Relaxed surfaces of BN (P3m1)

Miller indices refer to the conventional cell with roughly a = 2.5 Å, c = 20.9 Å. A slab's termination, or an adsorbate's site, needn't be the most stable one. Unless it was free, the lattice is the bulk crystal's, which may come from another functional.

A (11-20) slab (80 B and 80 N atoms), relaxed in r2SCAN+rVV10:
160
Lattice="4.4114 0 0 0 20.9043 0 0 0 22.0943" pbc="T T F"
N 0.112 1.52 6.649
N 1.546 3.633 6.581
N 3.004 5.707 6.586
N 0.051 7.785 6.585
N 1.51 9.863 6.585
N 2.966 11.939 6.585
N 0.009 14.008 6.578
N 1.408 16.076 6.641
N 0.064 18.194 6.636
N 1.442 20.298 6.635
B 0.201 0.111 6.81
B 1.376 2.219 6.798
B 2.82 4.288 6.802
B 4.278 6.365 6.798
B 1.325 8.443 6.797
B 2.783 10.52 6.797
B 4.24 12.594 6.793
B 1.273 14.671 6.812
B 0.164 16.791 6.803
B 1.319 18.897 6.805
N 2.26 1.558 7.825
B 3.706 2.09 7.821
N 3.717 3.642 7.828
B 0.751 4.183 7.807
N 0.766 5.727 7.829
B 2.213 6.264 7.805
N 2.226 7.807 7.829
B 3.673 8.344 7.803
N 3.687 9.887 7.828
B 0.723 10.424 7.803
N 0.736 11.968 7.828
B 2.184 12.506 7.802
N 2.199 14.054 7.833
B 3.651 14.592 7.793
N 3.658 16.159 7.828
B 2.211 16.681 7.807
N 2.229 18.258 7.826
B 3.681 18.79 7.807
N 3.688 20.368 7.825
B 2.241 20.892 7.809
N 0.026 1.571 9.149
N 1.492 3.656 9.136
B 2.958 4.179 9.15
N 2.955 5.738 9.138
B 0.009 6.262 9.149
N 0.005 7.819 9.137
B 1.471 8.343 9.149
N 1.467 9.9 9.137
B 2.933 10.425 9.148
N 2.93 11.983 9.137
B 4.397 12.507 9.147
N 4.399 14.066 9.136
B 1.459 14.592 9.15
N 1.473 16.166 9.146
B 0.004 16.696 9.15
N 0.005 18.27 9.144
B 1.479 18.797 9.15
N 1.496 20.372 9.144
B 1.493 2.096 9.151
B 0.027 20.901 9.151
N 2.233 1.569 10.405
B 3.702 2.091 10.41
N 3.699 3.654 10.408
B 0.757 4.175 10.406
N 0.752 5.735 10.407
B 2.221 6.257 10.406
N 2.215 7.817 10.407
B 3.683 8.339 10.406
N 3.677 9.899 10.407
B 0.734 10.421 10.405
N 0.73 11.981 10.406
B 2.2 12.502 10.406
N 2.2 14.063 10.409
B 3.671 14.588 10.404
N 3.675 16.164 10.406
B 2.206 16.69 10.408
N 2.217 18.267 10.407
B 3.689 18.794 10.408
N 3.695 20.371 10.407
B 2.227 20.896 10.407
N 0.027 1.569 11.689
B 1.497 2.091 11.684
N 1.494 3.654 11.686
B 2.963 4.175 11.688
N 2.958 5.735 11.687
B 0.015 6.257 11.688
N 0.009 7.817 11.687
B 1.477 8.339 11.689
N 1.471 9.899 11.687
B 2.94 10.421 11.689
N 2.936 11.981 11.688
B 4.406 12.502 11.688
N 4.406 14.063 11.685
B 1.465 14.588 11.69
N 1.469 16.164 11.688
B 0.001 16.69 11.687
N 0.011 18.267 11.687
B 1.483 18.794 11.687
N 1.49 20.371 11.688
B 0.021 20.896 11.687
N 2.231 1.571 12.946
B 3.698 2.096 12.943
B 0.752 4.179 12.945
B 2.215 6.262 12.945
B 3.677 8.343 12.945
B 0.727 10.425 12.946
B 2.192 12.507 12.948
B 3.665 14.592 12.944
N 3.679 16.166 12.948
B 2.21 16.696 12.945
N 2.211 18.27 12.95
B 3.685 18.797 12.945
N 3.702 20.372 12.95
B 2.233 20.901 12.943
N 3.697 3.656 12.958
N 0.749 5.738 12.957
N 2.211 7.819 12.957
N 3.673 9.9 12.957
N 0.725 11.983 12.957
N 2.193 14.066 12.959
N 0.055 1.558 14.269
B 1.5 2.09 14.273
N 1.511 3.642 14.266
B 2.956 4.183 14.287
N 2.971 5.727 14.265
B 0.007 6.264 14.29
N 0.021 7.807 14.266
B 1.468 8.344 14.291
N 1.481 9.887 14.266
B 2.928 10.424 14.291
N 2.942 11.968 14.267
B 4.39 12.506 14.293
N 4.405 14.054 14.261
B 1.446 14.592 14.301
N 1.453 16.159 14.266
B 0.006 16.681 14.287
N 0.023 18.258 14.268
B 1.475 18.79 14.287
N 1.482 20.368 14.27
B 0.035 20.892 14.285
B 2.406 0.111 15.284
B 3.582 2.219 15.296
B 0.615 4.288 15.293
B 2.072 6.365 15.296
B 3.531 8.443 15.297
B 0.577 10.52 15.297
B 2.034 12.594 15.301
B 3.479 14.671 15.282
B 2.37 16.791 15.291
B 3.524 18.897 15.289
N 2.317 1.52 15.445
N 3.752 3.633 15.513
N 0.798 5.707 15.508
N 2.257 7.785 15.51
N 3.715 9.863 15.51
N 0.76 11.939 15.509
N 2.214 14.008 15.517
N 3.614 16.076 15.454
N 2.27 18.194 15.459
N 3.647 20.298 15.46

A (11-21) slab (80 B and 80 N atoms), relaxed in r2SCAN+rVV10 with the first 60 atoms held:
160
Lattice="4.4114 0 0 2.2057 20.9431 0 0 0 23.2539" pbc="T T F"
N 3.676 15.91 9.766
B 2.206 16.437 9.799
N 2.206 18.007 9.894
B 3.676 18.534 9.926
N 3.676 20.105 10.022
N 4.411 1.26 10.15
B 2.206 20.632 10.054
B 1.47 1.782 10.182
N 1.47 3.341 10.277
B 2.941 3.861 10.308
N 2.941 5.42 10.403
B 4.411 5.94 10.435
N 4.411 7.5 10.53
B 1.47 8.019 10.562
N 1.47 9.579 10.657
B 2.941 10.098 10.688
N 2.941 11.658 10.783
B 4.411 12.177 10.815
N 4.411 13.737 10.91
B 5.882 14.26 10.942
N 5.882 15.832 11.038
B 4.411 16.359 11.07
N 4.411 17.93 11.165
B 5.882 18.457 11.198
N 5.882 20.028 11.293
B 4.411 20.555 11.325
N 2.206 1.183 11.421
B 3.676 1.705 11.453
N 3.676 3.264 11.548
B 0.735 3.783 11.579
N 0.735 5.343 11.674
B 2.206 5.862 11.706
N 2.206 7.422 11.801
B 3.676 7.941 11.833
N 3.676 9.501 11.928
B 5.147 10.021 11.959
N 5.147 11.581 12.054
B 2.206 12.1 12.086
N 2.206 13.659 12.181
B 3.676 14.183 12.213
N 3.676 15.755 12.309
B 2.206 16.282 12.341
N 2.206 17.852 12.436
B 3.676 18.38 12.469
N 3.676 19.95 12.564
B 2.206 20.477 12.596
N 4.411 1.105 12.692
B 1.47 1.627 12.724
N 1.47 3.186 12.819
B 2.941 3.706 12.851
N 2.941 5.266 12.946
B 4.411 5.785 12.977
N 4.411 7.345 13.072
B 1.47 7.864 13.104
N 1.47 9.424 13.199
B 2.941 9.943 13.231
N 2.941 11.503 13.326
B 4.411 12.022 13.357
N 4.411 13.582 13.452
B 5.882 14.105 13.484
N 0.762 5.777 6.556
N 2.268 7.742 6.713
B 2.02 6.303 6.793
N 3.72 9.796 6.842
B 3.539 8.36 6.964
N 5.176 11.858 6.968
B 4.992 10.427 7.094
N 2.216 13.917 7.084
B 2.038 12.49 7.214
N 3.613 15.975 7.263
B 3.48 14.559 7.354
N 2.259 18.084 7.386
B 2.366 16.672 7.468
N 3.628 20.184 7.515
B 3.512 18.774 7.597
N 4.494 1.356 7.659
N 1.519 3.451 7.741
B 2.383 20.884 7.732
N 2.944 5.541 7.8
B 4.429 6.08 7.77
B 1.346 2.034 7.854
B 1.463 8.19 7.95
B 2.777 4.087 7.966
N 4.42 7.662 7.966
N 1.482 9.733 8.087
B 2.931 10.265 8.089
N 2.945 11.807 8.211
B 4.393 12.341 8.214
N 4.407 13.886 8.339
B 5.859 14.42 8.33
N 5.862 15.983 8.457
B 4.413 16.503 8.465
N 4.426 18.077 8.581
B 5.876 18.604 8.593
N 5.872 20.177 8.708
B 4.425 20.7 8.724
N 2.238 1.322 8.838
B 3.68 1.86 8.859
N 3.689 3.422 8.96
B 0.728 3.971 8.99
N 0.734 5.499 9.126
B 2.189 6.036 9.172
N 2.204 7.578 9.261
B 3.674 8.1 9.295
N 3.671 9.661 9.393
B 5.139 10.18 9.429
N 5.139 11.74 9.517
B 2.195 12.258 9.556
N 2.196 13.818 9.642
B 3.667 14.337 9.682
N 5.886 15.68 13.573
B 4.414 16.202 13.596
N 4.407 17.777 13.699
B 5.879 18.298 13.723
N 5.89 19.874 13.828
B 4.419 20.394 13.848
N 2.207 1.029 13.955
B 3.675 1.557 13.973
N 3.683 3.099 14.095
B 0.725 3.638 14.105
N 0.757 5.169 14.252
B 2.219 5.702 14.31
N 2.226 7.252 14.378
B 3.674 7.789 14.431
N 3.692 9.331 14.506
B 5.142 9.863 14.559
N 5.158 11.407 14.635
B 2.196 11.94 14.688
N 2.208 13.49 14.757
B 3.661 14.02 14.822
N 3.658 15.588 14.883
B 2.208 16.105 14.936
N 2.22 17.682 15.013
B 3.671 18.204 15.061
N 3.668 19.782 15.141
B 2.219 20.299 15.185
N 4.443 0.93 15.273
B 1.484 1.442 15.294
B 4.272 5.766 15.35
N 1.503 3.031 15.395
B 2.956 3.634 15.44
B 1.332 7.83 15.446
N 2.989 5.111 15.496
N 4.467 7.17 15.619
B 2.791 9.9 15.574
N 1.518 9.233 15.747
B 4.249 11.966 15.704
B 5.691 14.04 15.812
N 2.976 11.303 15.873
B 4.573 16.151 15.944
N 4.428 13.367 16.005
N 5.82 15.436 16.068
B 5.719 18.25 16.069
N 4.466 17.544 16.2
B 4.588 20.352 16.192
B 3.544 1.49 16.335
N 5.835 19.643 16.327
N 2.282 0.812 16.448
B 0.609 3.354 16.477
N 3.741 2.899 16.651

A (11-22) slab (90 B and 90 N atoms), relaxed in r2SCAN+rVV10 with the first 72 atoms held:
180
Lattice="4.4114 0 0 0 21.0589 0 0 0 25.3803" pbc="T T F"
B 2.941 3.531 10.45
B 3.676 14.028 10.446
N 2.941 5.083 10.639
N 3.676 15.591 10.636
B 0 5.599 10.702
B 2.206 16.115 10.7
N 0 7.15 10.891
N 2.206 17.677 10.89
B 1.47 7.667 10.954
B 3.676 18.201 10.954
N 1.47 9.218 11.143
N 3.676 19.763 11.145
B 2.941 9.734 11.206
B 2.206 20.288 11.208
N 2.206 0.791 11.399
N 2.941 11.286 11.395
B 3.676 1.31 11.462
B 0 11.802 11.458
N 0 13.353 11.646
N 3.676 2.861 11.651
B 0.735 3.377 11.714
B 1.47 13.874 11.71
N 0.735 4.929 11.903
N 1.47 15.437 11.9
B 2.206 5.445 11.966
B 0 15.961 11.964
N 2.206 6.996 12.155
B 3.676 7.513 12.218
N 0 17.523 12.155
B 1.47 18.047 12.218
N 3.676 9.064 12.407
N 1.47 19.609 12.409
B 0.735 9.58 12.47
B 0 20.134 12.473
N 0 0.637 12.663
B 1.47 1.156 12.726
N 0.735 11.132 12.659
B 2.206 11.648 12.722
N 1.47 2.707 12.915
N 2.206 13.199 12.911
B 2.941 3.223 12.978
B 3.676 13.72 12.974
N 2.941 4.774 13.167
B 0 5.291 13.23
N 3.676 15.283 13.165
B 2.206 15.807 13.228
N 0 6.842 13.419
N 2.206 17.369 13.419
B 1.47 7.359 13.482
B 3.676 17.893 13.483
N 1.47 8.91 13.671
B 2.941 9.426 13.734
N 3.676 19.455 13.673
B 2.206 19.98 13.737
N 2.206 0.483 13.927
N 2.941 10.978 13.923
B 3.676 1.002 13.99
B 0 11.494 13.986
N 3.676 2.553 14.179
B 0.735 3.069 14.242
N 0 13.045 14.175
B 1.47 13.566 14.238
N 0.735 4.62 14.431
N 1.47 15.129 14.429
B 2.206 5.137 14.494
B 0 15.653 14.492
N 2.206 6.688 14.683
B 3.676 7.205 14.746
N 0 17.215 14.683
B 1.47 17.739 14.747
N 3.676 8.756 14.935
N 1.47 19.301 14.937
N 0.248 13.59 6.832
B 1.377 14.474 6.936
N 1.432 15.902 6.851
B 0.196 16.609 7.119
N 0.081 18.022 7.122
B 1.326 18.714 7.378
N 1.433 20.126 7.383
N 0.675 12.226 7.455
B 0.191 20.822 7.645
N 0.101 1.181 7.654
N 1.533 3.291 7.84
B 2.032 12.378 7.845
N 2.344 13.8 7.828
B 1.364 1.859 7.888
B 3.77 14.276 7.918
B 2.806 3.914 8.138
N 2.992 5.352 8.097
N 3.698 15.851 8.05
B 2.238 16.386 8.091
N 0.041 7.415 8.348
N 2.241 17.95 8.308
B 4.266 5.973 8.388
B 3.687 18.488 8.359
B 1.315 8.025 8.637
N 1.499 9.47 8.586
N 3.678 20.053 8.569
B 2.23 20.581 8.622
N 2.248 1.081 8.826
N 2.91 11.559 8.765
B 3.692 1.608 8.888
B 2.758 10.065 8.867
B 4.402 12.153 8.856
N 3.703 3.153 9.078
B 0.738 3.689 9.128
N 0.003 13.672 9.182
N 0.756 5.224 9.331
B 1.47 14.2 9.251
B 2.206 5.754 9.382
N 1.488 15.735 9.377
B 0.012 16.264 9.449
N 2.222 7.292 9.581
B 3.671 7.821 9.631
N 0.003 17.82 9.625
B 1.475 18.347 9.702
N 3.681 9.381 9.82
B 0.727 9.901 9.89
N 1.484 19.909 9.882
B 0.012 20.435 9.958
N 0.005 0.94 10.141
N 0.726 11.441 10.071
B 1.472 1.462 10.214
B 2.179 11.959 10.221
N 1.473 3.013 10.378
N 2.214 13.495 10.379
B 0.736 9.282 15.021
B 0.006 19.83 14.993
N 0 0.333 15.178
B 1.467 0.856 15.242
N 0.73 10.818 15.181
B 2.183 11.339 15.29
N 1.467 2.4 15.44
B 2.934 2.926 15.497
N 2.204 12.884 15.468
B 3.67 13.391 15.59
N 2.933 4.468 15.692
B 4.399 4.996 15.75
N 3.662 14.972 15.724
B 2.216 15.485 15.817
N 4.396 6.533 15.947
B 1.449 7.071 16
N 2.221 17.056 15.983
B 3.67 17.576 16.072
N 1.456 8.582 16.177
B 2.922 9.106 16.238
N 3.669 19.145 16.239
B 2.22 19.662 16.322
N 2.235 0.163 16.489
N 2.93 10.681 16.477
B 3.68 0.69 16.561
B 0.003 11.225 16.606
B 1.267 13.39 16.566
N 3.691 2.229 16.737
N 0.011 12.726 16.715
B 0.724 2.766 16.826
B 0.165 15.475 16.823
N 1.42 14.768 16.901
N 0.74 4.296 16.989
B 2.185 4.833 17.084
B 1.306 17.562 17.08
N 0.052 16.849 17.164
N 2.198 6.362 17.252
B 0.181 19.664 17.328
B 3.643 6.896 17.354
N 1.425 18.934 17.417
N 3.639 8.423 17.508
B 1.349 0.694 17.592
B 0.621 9.023 17.71
N 0.734 10.522 17.728
N 0.086 21.042 17.654
B 2.793 2.746 17.837
B 2.141 10.492 17.769
N 1.519 2.069 17.975
B 4.249 4.8 18.093
N 2.976 4.122 18.221
B 1.288 6.854 18.357
B 2.606 8.996 18.431
N 0.02 6.173 18.483
N 1.45 8.233 18.751
